Relaxed point defects in MgSiAsP (I212121)

Each is one defect in a periodic cell, named by the atoms that it adds and removes. Nearby atoms may have rearranged, and its site needn't be the most stable one. Unless it was free, the lattice is the bulk crystal's, which may come from another functional.

One interstitial Ag atom (AgAs12Mg12P12Si12, charge +1), relaxed in r2SCAN:
49
Lattice="-2.8903 -8.7807 -5.218 2.8903 -8.7807 5.218 -11.5612 0 0" pbc="T T T"
Si -5.746 -10.212 -3.954
Mg -8.637 -7.3 -3.964
Mg -2.916 -7.322 -3.977
Si -11.576 -10.277 -3.946
As -10.332 -11.745 -2.606
As -4.528 -11.709 -2.622
As -12.825 -8.792 -2.629
As -7.04 -8.792 -2.603
As -10.327 -5.866 -2.633
As -4.557 -5.846 -2.6
Si -5.79 -13.146 -1.265
Si -11.587 -7.324 -1.283
Si -5.786 -7.336 -1.26
Mg -2.843 -4.41 -1.293
Si -11.655 -13.156 -1.237
Mg -8.69 -10.26 -1.237
Mg -2.913 -10.237 -1.233
Mg -8.715 -4.389 -1.23
P -4.206 -2.595 -0.119
P -10.154 -14.352 0.016
P -4.356 -14.35 0
P -7.229 -11.958 -0.012
P -1.494 -11.949 0.032
P -10.158 -8.544 -0.036
P -4.346 -8.51 0.001
P -7.272 -6.14 -0.01
P -1.459 -6.124 -0.027
P -10.128 -2.658 -0.007
P -1.432 -0.243 -0.002
P -7.116 -0.365 0.117
Mg -5.657 -4.228 0.998
Si -8.655 -13.148 1.245
Mg -5.787 -10.24 1.221
Mg -0.028 -10.24 1.234
Si -8.747 -7.355 1.25
Si -2.901 -7.31 1.239
Mg -0.035 -4.385 1.184
Si -2.926 -13.163 1.275
As -9.913 -11.688 2.577
As -4.169 -11.706 2.633
As -7.418 -8.772 2.624
As -1.656 -8.753 2.596
As -10.011 -5.861 2.605
Ag -6.876 -5.87 2.619
As -4.15 -5.844 2.604
Si -2.867 -10.248 3.921
Si -8.682 -10.24 3.963
Mg -0.038 -7.329 4.03
Mg -5.638 -7.49 4.22

One interstitial Ag atom (AgAs12Mg12P12Si12, charge +3), loosely relaxed in r2SCAN:
49
Lattice="-2.8903 -8.7807 -5.218 2.8903 -8.7807 5.218 -11.5612 0 0" pbc="T T T"
Si -5.842 -10.223 -4.325
Mg -2.903 -7.302 -4.102
Si -11.487 -10.184 -3.98
Mg -8.743 -7.235 -3.967
Ag -3.179 -10.662 -3.753
As -10.329 -11.739 -2.686
As -12.83 -8.762 -2.666
As -4.558 -5.913 -2.707
As -10.377 -5.845 -2.546
As -6.716 -9.201 -2.354
As -5.08 -11.131 -2.15
Si -11.575 -13.172 -1.312
Mg -2.94 -4.46 -1.31
Mg -8.638 -4.406 -1.298
Mg -8.814 -10.355 -1.173
Si -11.611 -7.322 -1.233
Si -5.68 -7.317 -1.228
Si -5.989 -13.173 -1.134
Mg -2.769 -10.109 -0.974
P -10.142 -14.375 -0.057
P -7.257 -6.175 -0.125
P -4.406 -2.726 -0.127
P -10.063 -2.541 -0.111
P -4.383 -14.318 -0.002
P -1.456 -12.01 -0.023
P -10.149 -8.535 -0.027
P -1.5 -6.096 -0.012
P -7.139 -0.22 0.009
P -7.353 -11.979 0.133
P -4.3 -8.441 0.108
Mg 0.256 -4.577 0.889
Mg -5.847 -4.441 1.144
Mg -0.015 -10.273 1.206
Mg -5.79 -10.241 1.174
Si -8.665 -7.342 1.19
Si -8.776 -13.222 1.301
Si -2.912 -13.152 1.256
Si -2.876 -7.245 1.335
As -7.365 -8.734 2.532
As -9.891 -5.863 2.542
As -9.985 -11.728 2.606
As -4.167 -11.671 2.568
As -1.626 -8.771 2.567
As -4.182 -5.784 2.593
Si -8.662 -10.206 3.749
Si -2.903 -10.21 3.885
Mg -0.09 -7.176 3.863
Mg -5.758 -7.304 4.002
P 1.414 -8.975 4.986

One interstitial Ag atom (AgAs12Mg12P12Si12, charge -1), loosely relaxed in r2SCAN:
49
Lattice="-2.8903 -8.7807 -5.218 2.8903 -8.7807 5.218 -11.5612 0 0" pbc="T T T"
Mg -8.704 -7.296 -4.313
Si -11.537 -10.407 -4.002
Si -5.814 -10.2 -4.014
Mg -2.944 -7.349 -3.887
As -10.203 -5.895 -2.772
As -12.696 -8.834 -2.717
As -7.111 -8.718 -2.746
As -10.282 -11.812 -2.613
As -4.583 -5.835 -2.633
As -4.577 -11.641 -2.534
Si -11.317 -7.441 -1.395
Si -11.61 -13.185 -1.256
Mg -8.595 -10.303 -1.329
Si -5.854 -7.304 -1.33
Mg -2.809 -4.504 -1.339
Mg -8.665 -4.419 -1.296
Mg -2.839 -10.139 -1.211
Si -5.854 -13.178 -1.116
Mg -8.906 -16.202 -0.751
P -1.292 -6.285 -0.223
P -4.244 -14.321 -0.07
P -4.375 -8.442 -0.068
P -4.32 -2.656 -0.088
P -1.448 -11.916 -0.034
P -9.961 -8.62 -0.046
P -7.248 -6.127 -0.014
P -10.152 -2.748 -0.04
P -7.255 -0.404 -0.018
P -1.427 -0.256 -0.011
P -7.232 -11.914 0.089
P -10.267 -14.299 0.155
Si -2.982 -7.098 1.143
Mg -0.088 -4.456 1.15
Si -2.873 -13.123 1.221
Mg 0.009 -10.198 1.204
Mg -5.761 -10.147 1.243
Si -8.68 -13.155 1.286
Si -8.649 -7.339 1.271
Mg -5.758 -4.585 1.322
Ag -3.061 -4.593 1.272
As -1.712 -8.71 2.476
As -9.931 -11.674 2.599
As -4.153 -11.695 2.56
As -9.957 -5.864 2.572
As -7.383 -8.731 2.695
As -4.285 -6.083 3.146
Si -2.889 -10.217 3.871
Mg -0.013 -7.37 3.918
Si -8.666 -10.249 3.951

One interstitial Ag atom (AgAs12Mg12P12Si12, charge -3), loosely relaxed in r2SCAN:
49
Lattice="-2.8903 -8.7807 -5.218 2.8903 -8.7807 5.218 -11.5612 0 0" pbc="T T T"
Si -5.857 -10.156 -3.953
Si -11.515 -10.227 -3.92
Mg -2.859 -7.364 -3.924
As -10.146 -5.922 -2.958
As -7.253 -8.581 -2.892
As -10.252 -11.71 -2.579
As -12.62 -8.659 -2.553
As -4.514 -5.863 -2.593
As -4.594 -11.525 -2.521
Si -5.892 -7.367 -1.391
Mg -2.687 -10.221 -1.337
Mg -8.642 -10.105 -1.267
Mg -8.665 -4.491 -1.347
Si -11.544 -13.133 -1.227
Si -11.375 -6.972 -1.074
Si -5.912 -12.818 -1.013
Mg -2.882 -4.572 -1.023
P -4.615 -8.912 -0.424
P -4.206 -14.105 -0.185
P -7.218 -0.394 -0.064
P -1.354 -11.898 0.039
P -7.176 -6.117 0.028
P -10.06 -2.627 -0.019
P -1.503 -0.205 -0.023
P -10.143 -14.312 0.083
P -10.062 -8.474 0.071
P -1.916 -6.704 0.051
P -4.331 -2.77 0.118
P -7.307 -11.65 0.283
Mg -5.796 -15.932 0.533
Mg -11.234 -4.772 0.55
Si -2.806 -13.145 1.244
Si -8.645 -13.111 1.313
Mg 0.105 -10.24 1.321
Si -3.531 -7.829 1.323
Si -8.616 -7.296 1.314
Mg -5.718 -10.079 1.47
Mg -5.687 -4.546 1.454
Ag -1.907 -5.018 1.711
As -4.115 -11.77 2.606
As -1.737 -8.925 2.594
As -9.899 -5.789 2.578
As -9.94 -11.806 2.802
As -7.436 -8.698 2.768
As -4.045 -5.842 3.001
Mg -0.087 -7.275 3.801
Si -2.848 -10.405 4.007
Si -8.692 -10.227 4.031
Mg -5.782 -7.3 4.165

One interstitial Ag atom (AgAs12Mg12P12Si12, charge -2, atomic moments summing to 0.3 μB), loosely relaxed in r2SCAN:
49
Lattice="-2.8903 -8.7807 -5.218 2.8903 -8.7807 5.218 -11.5612 0 0" pbc="T T T"
Si -11.54 -10.4 -4.014
Si -5.82 -10.231 -4.005
Mg -2.954 -7.37 -3.848
As -7.126 -8.71 -2.771
As -10.17 -5.89 -2.816
As -12.681 -8.843 -2.699
As -10.288 -11.823 -2.617
As -4.59 -5.833 -2.614
As -4.569 -11.64 -2.512
Si -11.284 -7.431 -1.423
Mg -8.599 -10.297 -1.347
Si -5.869 -7.301 -1.332
Mg -2.796 -4.503 -1.329
Mg -8.667 -4.418 -1.3
Si -11.614 -13.198 -1.244
Mg -2.827 -10.129 -1.189
Si -5.863 -13.166 -1.106
Mg -8.941 -16.163 -0.728
P -1.264 -6.304 -0.265
P -4.235 -14.31 -0.091
P -4.389 -8.454 -0.091
P -4.317 -2.688 -0.088
P -7.288 -0.395 -0.055
P -1.45 -11.924 -0.031
P -9.952 -8.615 -0.047
P -7.25 -6.118 -0.006
P -10.16 -2.754 -0.032
P -1.435 -0.266 0.004
P -7.233 -11.887 0.085
P -10.306 -14.284 0.221
Mg -5.811 -16.081 0.84
Si -2.959 -7.116 1.102
Mg -0.106 -4.466 1.141
Si -2.873 -13.131 1.223
Mg 0.009 -10.191 1.178
Si -8.677 -13.13 1.285
Mg -5.754 -10.14 1.262
Si -8.651 -7.326 1.268
Mg -5.734 -4.6 1.344
Ag -3.033 -4.616 1.293
As -1.716 -8.72 2.448
As -9.932 -11.659 2.603
As -4.143 -11.692 2.572
As -9.966 -5.868 2.575
As -7.39 -8.715 2.705
As -4.281 -6.09 3.185
Si -2.874 -10.194 3.882
Mg -0.025 -7.384 3.915
Si -8.67 -10.246 3.962

One interstitial Ag atom (AgAs12Mg12P12Si12, atomic moments summing to 0.3 μB), relaxed in r2SCAN:
49
Lattice="-2.8903 -8.7807 -5.218 2.8903 -8.7807 5.218 -11.5612 0 0" pbc="T T T"
Si -5.746 -10.212 -3.971
Mg -8.627 -7.299 -3.968
Mg -2.915 -7.3 -3.978
Si -11.575 -10.284 -3.941
As -10.325 -11.768 -2.634
As -4.524 -11.7 -2.635
As -12.83 -8.781 -2.642
As -7.034 -8.799 -2.607
As -10.316 -5.877 -2.617
As -4.575 -5.837 -2.624
Si -5.789 -13.13 -1.272
Mg -8.698 -10.271 -1.253
Si -11.586 -7.343 -1.273
Si -5.801 -7.312 -1.268
Mg -2.849 -4.437 -1.3
Si -11.644 -13.172 -1.241
Mg -2.921 -10.217 -1.238
Mg -8.705 -4.386 -1.219
P -4.203 -2.604 -0.124
P -10.144 -14.355 0.032
P -4.36 -14.336 -0.006
P -7.229 -11.954 0
P -1.509 -11.93 0.006
P -10.163 -8.571 -0.022
P -4.352 -8.493 -0.006
P -7.27 -6.138 -0.016
P -1.457 -6.134 -0.027
P -10.132 -2.66 -0.004
P -1.426 -0.235 -0.002
P -7.12 -0.363 0.124
Mg -5.658 -4.263 0.964
Mg -0.037 -10.255 1.249
Mg -5.788 -10.226 1.225
Si -8.728 -7.363 1.25
Si -2.9 -7.304 1.247
Mg -0.035 -4.39 1.186
Si -8.654 -13.168 1.253
Si -2.935 -13.137 1.259
As -9.913 -11.709 2.591
As -4.172 -11.7 2.641
As -1.655 -8.753 2.61
As -10.003 -5.872 2.597
Ag -6.877 -5.873 2.618
As -4.15 -5.842 2.612
As -7.407 -8.766 2.654
Si -2.87 -10.244 3.934
Si -8.685 -10.244 3.964
Mg -0.036 -7.32 4.036
Mg -5.642 -7.452 4.258

One interstitial Ag atom (AgAs12Mg12P12Si12, charge +2, atomic moments summing to 0.5 μB), relaxed in r2SCAN:
49
Lattice="-2.8903 -8.7807 -5.218 2.8903 -8.7807 5.218 -11.5612 0 0" pbc="T T T"
Si -11.584 -10.292 -3.963
Mg -8.638 -7.293 -3.965
Mg -2.906 -7.329 -3.979
Si -5.739 -10.199 -3.949
As -10.348 -11.76 -2.591
As -4.534 -11.708 -2.629
As -12.821 -8.809 -2.633
As -7.035 -8.773 -2.599
As -10.326 -5.863 -2.629
As -4.545 -5.834 -2.593
Si -5.787 -13.14 -1.265
Si -11.595 -7.326 -1.294
Mg -2.832 -4.398 -1.286
Si -11.696 -13.155 -1.222
Mg -8.674 -10.257 -1.247
Mg -2.914 -10.246 -1.238
Si -5.759 -7.34 -1.248
Mg -8.712 -4.388 -1.211
P -10.165 -8.551 -0.063
P -4.196 -2.581 -0.113
P -10.148 -14.352 -0.018
P -4.363 -14.348 0.001
P -7.222 -11.948 -0.022
P -4.336 -8.526 0.008
P -7.264 -6.151 0.028
P -1.461 -6.13 -0.035
P -10.141 -2.661 -0.016
P -1.435 -0.232 -0.002
P -1.512 -11.947 0.05
P -7.112 -0.377 0.133
Mg -5.615 -4.21 1.031
Si -8.637 -13.137 1.238
Mg -5.768 -10.254 1.224
Mg -0.036 -10.224 1.221
Si -8.783 -7.366 1.238
Si -2.895 -7.317 1.233
Mg -0.048 -4.385 1.173
Si -2.937 -13.168 1.286
As -9.913 -11.665 2.555
As -7.429 -8.77 2.601
As -1.658 -8.75 2.605
As -10.032 -5.863 2.598
Ag -6.904 -5.863 2.622
As -4.146 -5.856 2.61
As -4.168 -11.712 2.655
Si -2.863 -10.247 3.926
Si -8.686 -10.229 3.973
Mg -0.046 -7.325 4.037
Mg -5.607 -7.522 4.182

One interstitial Ni atom (As12Mg12NiP12Si12, charge +2, atomic moments summing to 1.6 μB), loosely relaxed in r2SCAN:
49
Lattice="-2.8903 -8.7807 -5.218 2.8903 -8.7807 5.218 -11.5612 0 0" pbc="T T T"
Si -11.566 -10.301 -3.966
Mg -8.642 -7.301 -3.984
Mg -2.885 -7.327 -3.989
Si -5.748 -10.192 -3.942
As -10.315 -11.796 -2.588
As -4.553 -11.734 -2.639
As -12.807 -8.827 -2.62
As -7.033 -8.752 -2.584
As -10.33 -5.871 -2.627
As -4.528 -5.835 -2.598
Si -5.822 -13.153 -1.272
Mg -2.921 -10.269 -1.256
Si -11.603 -7.321 -1.281
Mg -2.838 -4.376 -1.26
Si -11.646 -13.14 -1.206
Mg -8.653 -10.26 -1.238
Si -5.752 -7.317 -1.231
Mg -8.699 -4.406 -1.217
P -10.113 -14.373 -0.101
P -10.156 -8.543 -0.055
P -4.229 -2.583 -0.079
P -4.353 -14.363 -0.035
P -1.501 -11.955 0.042
P -7.212 -11.945 0.004
P -4.326 -8.531 -0.011
P -1.466 -6.118 0.003
P -10.123 -2.663 -0.028
P -1.424 -0.243 -0.001
P -7.229 -6.115 0.104
P -7.137 -0.359 0.103
Mg -5.633 -4.238 1.081
Si -8.639 -13.152 1.227
Mg -5.751 -10.239 1.231
Mg -0.043 -10.215 1.231
Si -8.732 -7.369 1.218
Si -2.93 -7.317 1.248
Mg -0.016 -4.378 1.179
Si -2.933 -13.18 1.275
As -9.913 -11.67 2.549
As -4.163 -11.721 2.639
As -7.411 -8.729 2.599
As -1.671 -8.736 2.615
As -9.927 -5.857 2.594
As -4.254 -5.869 2.624
Ni -7.123 -5.836 2.601
Si -2.875 -10.252 3.928
Si -8.677 -10.231 3.96
Mg -0.008 -7.331 4.02
Mg -5.658 -7.489 4.152

One interstitial Ni atom (As12Mg12NiP12Si12, charge +4), relaxed in r2SCAN:
49
Lattice="-2.8903 -8.7807 -5.218 2.8903 -8.7807 5.218 -11.5612 0 0" pbc="T T T"
Si -11.52 -10.382 -3.983
Si -5.752 -10.166 -3.958
Mg -8.65 -7.275 -3.998
Mg -2.83 -7.348 -3.98
As -4.602 -11.767 -2.699
As -10.284 -11.876 -2.552
As -12.752 -8.888 -2.617
As -7.064 -8.737 -2.588
As -10.317 -5.857 -2.623
As -4.534 -5.839 -2.635
Mg -2.83 -4.354 -1.356
Si -5.846 -13.171 -1.3
Mg -2.918 -10.35 -1.328
Si -11.581 -7.332 -1.301
Si -11.686 -13.186 -1.21
Mg -8.649 -10.261 -1.222
Si -5.741 -7.326 -1.239
Mg -8.661 -4.441 -1.17
P -10.047 -14.371 -0.187
P -4.368 -14.375 -0.066
P -4.319 -8.587 -0.086
P -10.128 -8.512 -0.053
P -1.508 -6.124 -0.079
P -4.184 -2.55 -0.147
P -7.195 -11.94 -0.019
P -10.111 -2.694 -0.027
P -1.396 -0.229 0.017
P -1.503 -11.954 0.055
P -7.072 -0.426 0.134
P -7.155 -6.118 0.218
Mg -5.516 -4.206 1.049
Mg -0.054 -4.404 1.131
Si -2.956 -13.195 1.247
Si -8.61 -13.145 1.212
Mg -5.741 -10.259 1.216
Mg -0.047 -10.174 1.191
Si -2.957 -7.346 1.152
Si -8.738 -7.345 1.28
As -9.875 -11.599 2.491
As -4.181 -11.753 2.625
As -7.397 -8.751 2.593
As -1.714 -8.674 2.604
As -10.004 -5.863 2.582
Ni -6.847 -5.76 2.613
As -4.302 -5.989 2.69
Si -2.878 -10.282 3.865
Si -8.655 -10.233 3.994
Mg 0.002 -7.344 4.039
Mg -5.697 -7.615 4.244

One interstitial Ni atom (As12Mg12NiP12Si12, charge -2), loosely relaxed in r2SCAN:
49
Lattice="-2.8903 -8.7807 -5.218 2.8903 -8.7807 5.218 -11.5612 0 0" pbc="T T T"
Si -5.842 -10.137 -4.061
Si -11.526 -10.436 -4.016
Mg -2.948 -7.325 -3.846
As -7.13 -8.64 -2.796
As -10.203 -5.903 -2.765
As -10.226 -11.87 -2.673
As -4.688 -11.676 -2.677
As -12.715 -8.885 -2.715
As -4.516 -5.751 -2.556
Mg -8.573 -10.3 -1.398
Si -11.335 -7.47 -1.416
Si -5.837 -7.272 -1.36
Si -11.59 -13.181 -1.282
Mg -2.926 -10.233 -1.296
Mg -8.646 -4.42 -1.289
Si -5.878 -13.202 -1.124
Mg -2.913 -4.48 -0.876
P -1.242 -6.273 -0.25
P -4.205 -14.259 -0.055
P -1.428 -11.891 -0.071
P -9.949 -8.626 -0.073
P -4.337 -8.413 -0.111
P -10.171 -2.749 -0.058
P -1.44 -0.201 -0.051
P -7.184 -6.096 0.013
P -4.408 -2.576 -0.035
P -7.311 -0.38 -0.049
P -10.259 -14.318 0.134
P -7.257 -11.917 0.084
Mg -5.863 -16.002 0.776
Si -2.931 -6.996 1.065
Mg -0.143 -4.45 1.14
Si -2.822 -13.091 1.239
Mg 0.035 -10.216 1.221
Mg -5.743 -10.141 1.175
Si -8.643 -7.319 1.23
Si -8.717 -13.153 1.324
Mg -5.489 -4.637 1.334
Ni -2.954 -4.883 1.865
As -1.709 -8.701 2.426
As -4.154 -11.671 2.54
As -9.956 -5.845 2.536
As -7.426 -8.78 2.622
As -10.029 -11.758 2.708
As -4.202 -6.237 3.259
Si -2.903 -10.173 3.845
Si -8.707 -10.26 3.93
Mg -0.046 -7.325 3.874
Mg -6.104 -7.454 4.363

One interstitial Ni atom (As12Mg12NiP12Si12, charge +1, atomic moments summing to 0.7 μB), loosely relaxed in r2SCAN:
49
Lattice="-2.8903 -8.7807 -5.218 2.8903 -8.7807 5.218 -11.5612 0 0" pbc="T T T"
Si -5.824 -10.236 -3.984
Mg -8.68 -7.327 -3.987
Mg -2.893 -7.294 -4.019
Si -11.519 -10.21 -3.924
As -10.299 -11.702 -2.59
As -12.819 -8.754 -2.616
As -7.041 -8.764 -2.6
As -4.52 -5.857 -2.602
As -10.301 -5.845 -2.609
As -4.575 -11.619 -2.492
Si -11.564 -13.172 -1.261
Si -11.556 -7.297 -1.264
Si -5.775 -7.315 -1.261
Si -5.786 -13.255 -1.247
Mg -8.653 -10.251 -1.209
Mg -2.832 -10.204 -1.165
Mg -8.696 -4.439 -1.158
Mg -2.878 -4.389 -1.234
P -1.481 -0.204 -0.088
P -10.105 -14.378 -0.034
P -4.328 -14.393 0.017
P -7.205 -11.998 -0.028
P -1.463 -12.001 0.002
P -10.114 -8.504 -0.016
P -4.342 -8.517 0.003
P -7.212 -6.133 0.019
P -1.465 -6.132 -0.001
P -4.342 -2.675 -0.015
P -10.132 -2.615 0.041
P -7.213 -0.267 -0.012
Ni -0.52 -1.901 0.909
Si -8.655 -13.196 1.225
Mg -5.764 -10.278 1.197
Mg 0 -10.255 1.17
Mg -5.782 -4.391 1.232
Si -2.9 -13.183 1.289
Si -8.664 -7.333 1.25
Si -2.895 -7.34 1.254
Mg -0.025 -4.479 1.252
As -9.937 -11.738 2.533
As -4.181 -11.732 2.644
As -7.399 -8.797 2.577
As -1.642 -8.819 2.575
As -9.904 -5.866 2.606
As -4.14 -5.872 2.589
Si -8.686 -10.281 3.849
Si -2.899 -10.257 3.946
Mg -0.066 -7.28 3.913
Mg -5.779 -7.338 3.982

One interstitial Ni atom (As12Mg12NiP12Si12, charge +3, atomic moments summing to 1 μB), loosely relaxed in r2SCAN:
49
Lattice="-2.8903 -8.7807 -5.218 2.8903 -8.7807 5.218 -11.5612 0 0" pbc="T T T"
Si -11.562 -10.333 -3.97
Mg -8.649 -7.283 -3.981
Mg -2.869 -7.328 -3.991
Si -5.745 -10.175 -3.941
As -4.578 -11.75 -2.659
As -10.324 -11.824 -2.561
As -12.799 -8.851 -2.626
As -7.042 -8.733 -2.585
As -10.331 -5.848 -2.621
As -4.534 -5.829 -2.603
Si -5.843 -13.146 -1.272
Mg -2.924 -10.302 -1.281
Si -11.603 -7.326 -1.296
Mg -2.834 -4.37 -1.287
Si -11.691 -13.161 -1.207
Mg -8.663 -10.243 -1.24
Si -5.736 -7.327 -1.219
Mg -8.684 -4.416 -1.169
P -10.091 -14.372 -0.158
P -10.15 -8.523 -0.065
P -4.201 -2.564 -0.1
P -4.371 -14.355 -0.042
P -7.216 -11.923 -0.01
P -4.316 -8.561 -0.027
P -1.484 -6.128 -0.027
P -10.138 -2.667 -0.023
P -1.419 -0.231 0.006
P -1.513 -11.955 0.057
P -7.121 -0.386 0.137
P -7.185 -6.116 0.179
Mg -5.582 -4.191 1.097
Si -8.634 -13.133 1.213
Mg -5.751 -10.244 1.232
Mg -0.049 -10.189 1.204
Si -8.754 -7.35 1.24
Si -2.943 -7.328 1.224
Mg -0.044 -4.39 1.158
Si -2.954 -13.18 1.28
As -9.917 -11.637 2.526
As -7.415 -8.723 2.592
As -1.686 -8.727 2.612
As -9.978 -5.859 2.591
As -4.278 -5.905 2.648
Ni -6.962 -5.815 2.616
As -4.176 -11.721 2.66
Si -2.873 -10.252 3.928
Si -8.673 -10.221 3.967
Mg -0.023 -7.332 4.03
Mg -5.66 -7.555 4.184

One interstitial Ni atom (As32Mg32NiP32Si32), relaxed in r2SCAN:
129
Lattice="-11.5612 0 10.436 11.5612 0 10.436 0 11.7076 10.436" pbc="T T T"
As 1.626 0.015 2.569
Si -2.883 1.466 3.949
Si 2.871 1.477 3.952
Mg -0.006 4.387 3.965
P -1.432 0.278 5.212
P 4.316 0.273 5.208
P 1.433 2.678 5.214
Si 0.001 1.474 6.483
As 1.25 0.008 7.83
As 7.006 0.003 7.801
As -1.255 2.932 7.828
As 4.515 2.935 7.827
As 1.24 5.859 7.819
Mg -8.667 1.469 9.206
Mg -2.894 1.462 9.204
Mg 2.887 1.47 9.22
Si -5.775 4.393 9.168
Si -0.005 4.396 9.174
Si 5.755 4.407 9.182
Mg -2.871 7.344 9.197
Mg 2.832 7.315 9.247
P -4.335 3.191 10.429
P 1.438 3.2 10.438
P -1.454 5.596 10.431
P 4.313 5.607 10.439
P 7.193 3.222 10.453
P 1.42 9.085 10.471
Ni -0.495 9.951 11.301
Mg -5.774 1.477 11.669
Mg -0.002 1.468 11.664
Mg 5.79 1.454 11.677
Si -2.892 4.389 11.689
Si 2.884 4.394 11.7
Mg -0.021 7.28 11.699
As -4.139 0.006 13.049
As 1.642 0.002 13.042
As -7.433 2.932 13.037
As -1.643 2.935 13.044
As 4.139 2.928 13.039
As 9.93 2.916 13.023
As -4.147 5.851 13.037
As 7.416 5.857 13.037
As 1.648 5.857 13.063
As -1.673 8.783 13.098
As 4.158 8.791 13.059
Si -2.888 1.47 14.396
Si 2.894 1.466 14.391
Mg -5.793 4.392 14.427
Mg -0.002 4.393 14.434
Mg 5.782 4.39 14.425
Si -8.669 7.314 14.379
Si -2.914 7.282 14.421
Si 2.898 7.327 14.403
Si 8.669 7.316 14.386
Mg -5.769 10.242 14.414
Mg 0.016 10.256 14.432
Mg 5.787 10.256 14.445
P -1.441 0.271 15.649
P 4.35 0.267 15.637
P 1.448 2.669 15.646
P 7.233 2.665 15.645
P -7.234 6.118 15.649
P 10.116 6.11 15.631
P 7.224 8.512 15.649
P -4.344 2.667 15.651
P -1.445 6.115 15.665
P 4.344 6.121 15.652
P -4.355 8.507 15.668
P 1.446 8.523 15.656
Si -5.806 1.473 16.902
Si 0.006 1.469 16.907
Si 5.788 1.466 16.905
Mg -8.682 4.398 16.877
Mg -2.904 4.4 16.879
Mg 2.892 4.396 16.875
Mg 8.673 4.394 16.874
Si -5.812 7.318 16.934
Si -0.001 7.326 16.918
Si 5.786 7.317 16.919
Mg -2.881 10.248 16.852
Mg 2.89 10.249 16.887
As 1.27 0.004 18.238
As -1.241 2.943 18.247
As 10.305 8.782 18.192
As -4.525 11.699 18.245
As 4.536 2.929 18.253
As -4.548 5.858 18.269
As 1.253 5.863 18.259
As 7.042 5.859 18.264
As -7.065 8.786 18.292
As -1.251 8.792 18.258
As 4.532 8.783 18.26
Mg -2.993 1.573 19.568
Si 0.001 4.402 19.606
Mg -2.894 7.325 19.638
Mg 2.893 7.322 19.648
Si 5.783 10.243 19.611
Si -5.779 10.252 19.608
Si -0.002 10.252 19.613
P 10.008 11.55 20.709
P 1.445 3.197 20.856
P -1.452 5.595 20.861
P 4.339 5.591 20.863
P 7.232 9.046 20.862
P -4.335 9.052 20.865
P 1.445 9.052 20.867
P -1.449 11.448 20.873
P 4.339 11.448 20.869
P -7.209 11.461 20.87
Mg -0.032 1.45 22.022
Si -2.887 4.396 22.134
Si 2.887 4.395 22.118
Mg -5.781 7.326 22.094
Mg -0.005 7.324 22.09
Mg 5.782 7.325 22.085
Si -2.893 10.247 22.133
Si 2.892 10.248 22.128
Si -8.639 10.259 22.138
Si 8.685 10.263 22.094
As 1.637 5.857 23.464
As -1.642 8.784 23.478
As 4.142 8.781 23.471
As 7.437 11.701 23.489
Mg -0.001 10.246 24.864
P 1.447 8.509 26.07
Si -0.002 7.309 27.32
Mg 2.897 10.245 27.286
Mg -2.901 10.257 27.296
Si -0.041 10.267 29.969

One interstitial N atom (As12Mg12NP12Si12, charge -3), loosely relaxed in r2SCAN:
49
Lattice="-2.8903 -8.7807 -5.218 2.8903 -8.7807 5.218 -11.5612 0 0" pbc="T T T"
Si -11.497 -10.192 -3.978
Mg -2.898 -7.242 -3.948
Mg -8.583 -7.377 -3.76
As -6.858 -8.85 -2.578
As -12.798 -8.766 -2.607
As -10.359 -5.81 -2.602
As -10.278 -11.631 -2.541
As -4.453 -5.761 -2.465
As -4.464 -11.705 -2.311
Si -11.592 -13.157 -1.305
Si -5.829 -7.281 -1.251
Mg -8.565 -10.159 -1.173
Si -11.558 -7.305 -1.243
Mg -8.646 -4.364 -1.239
Si -5.719 -13.211 -1.138
Mg -2.869 -10.162 -1.111
Mg -2.67 -4.174 -1.13
Si -11.927 -1.849 -0.97
P -10.124 -14.417 -0.115
P -7.209 -12.022 0.005
P -1.443 -11.974 0.005
P -4.357 -8.456 0.043
P -10.073 -8.442 -0.013
P -1.442 -6.176 0.016
P -7.207 -6.021 0.038
N -1.396 -2.945 -0.029
P -4.433 -2.653 0.032
P -9.968 -2.632 -0.002
P -7.195 -0.129 0.026
P -1.434 -0.122 0.013
P -4.308 -14.412 0.154
Si -2.444 -1.909 0.926
Mg -0.018 -10.156 1.092
Mg -0.163 -4.183 1.108
Si -8.704 -13.201 1.156
Mg -5.855 -10.177 1.209
Si -2.835 -13.155 1.338
Si -8.607 -7.285 1.299
Si -2.873 -7.322 1.28
Mg -5.76 -4.362 1.302
As -9.956 -11.667 2.281
As -9.978 -5.765 2.503
As -4.141 -11.634 2.59
As -7.558 -8.865 2.624
As -1.613 -8.772 2.636
As -4.072 -5.839 2.652
Mg -5.838 -7.393 3.831
Si -2.903 -10.196 4.014
Mg 0.021 -7.239 3.996

One interstitial N atom (As12Mg12NP12Si12, charge -1), loosely relaxed in r2SCAN:
49
Lattice="-2.8903 -8.7807 -5.218 2.8903 -8.7807 5.218 -11.5612 0 0" pbc="T T T"
Mg -2.731 -7.35 -4.238
Si -11.558 -10.216 -3.981
Mg -8.761 -7.364 -4.037
Si -5.793 -10.241 -3.867
As -4.392 -5.9 -2.823
As -10.303 -11.651 -2.593
As -12.794 -8.73 -2.619
As -7.031 -8.728 -2.584
As -10.274 -5.844 -2.591
As -4.523 -11.68 -2.515
Si -5.649 -7.221 -1.356
Si -11.582 -13.107 -1.228
Si -5.775 -13.125 -1.173
Mg -8.671 -10.183 -1.156
Mg -2.878 -10.159 -1.204
Si -11.536 -7.286 -1.235
Mg -2.987 -4.472 -1.193
Mg -8.628 -4.394 -1.199
P -10.038 -14.311 -0.131
P -6.883 -5.857 -0.099
P -1.442 -11.885 0.022
P -4.33 -8.453 0.045
P -1.425 -6.091 0.016
P -4.288 -2.576 -0.021
P -4.379 -14.317 0.112
P -7.224 -11.919 0.054
P -10.079 -8.441 0.081
P -1.424 -0.37 0.099
P -10.124 -2.812 0.156
Si -8.655 -13.185 1.26
Si -2.857 -13.129 1.273
Mg -5.799 -10.173 1.293
Mg 0.039 -10.196 1.294
Si -2.84 -7.271 1.289
N -7.228 -6.72 1.316
Mg -5.651 -4.198 1.258
Mg -0.021 -4.482 1.412
Si -8.743 -7.439 1.637
As -10.013 -11.843 2.638
As -4.117 -11.681 2.619
As -4.05 -5.752 2.596
As -1.62 -8.733 2.671
As -7.609 -9.084 2.829
As 1.537 -5.913 2.876
Mg -6.174 -7.017 3.184
Si -2.917 -10.192 3.983
Si -8.777 -10.518 4.135
Mg -0.062 -7.366 4.259
P -4.46 -8.982 5.076
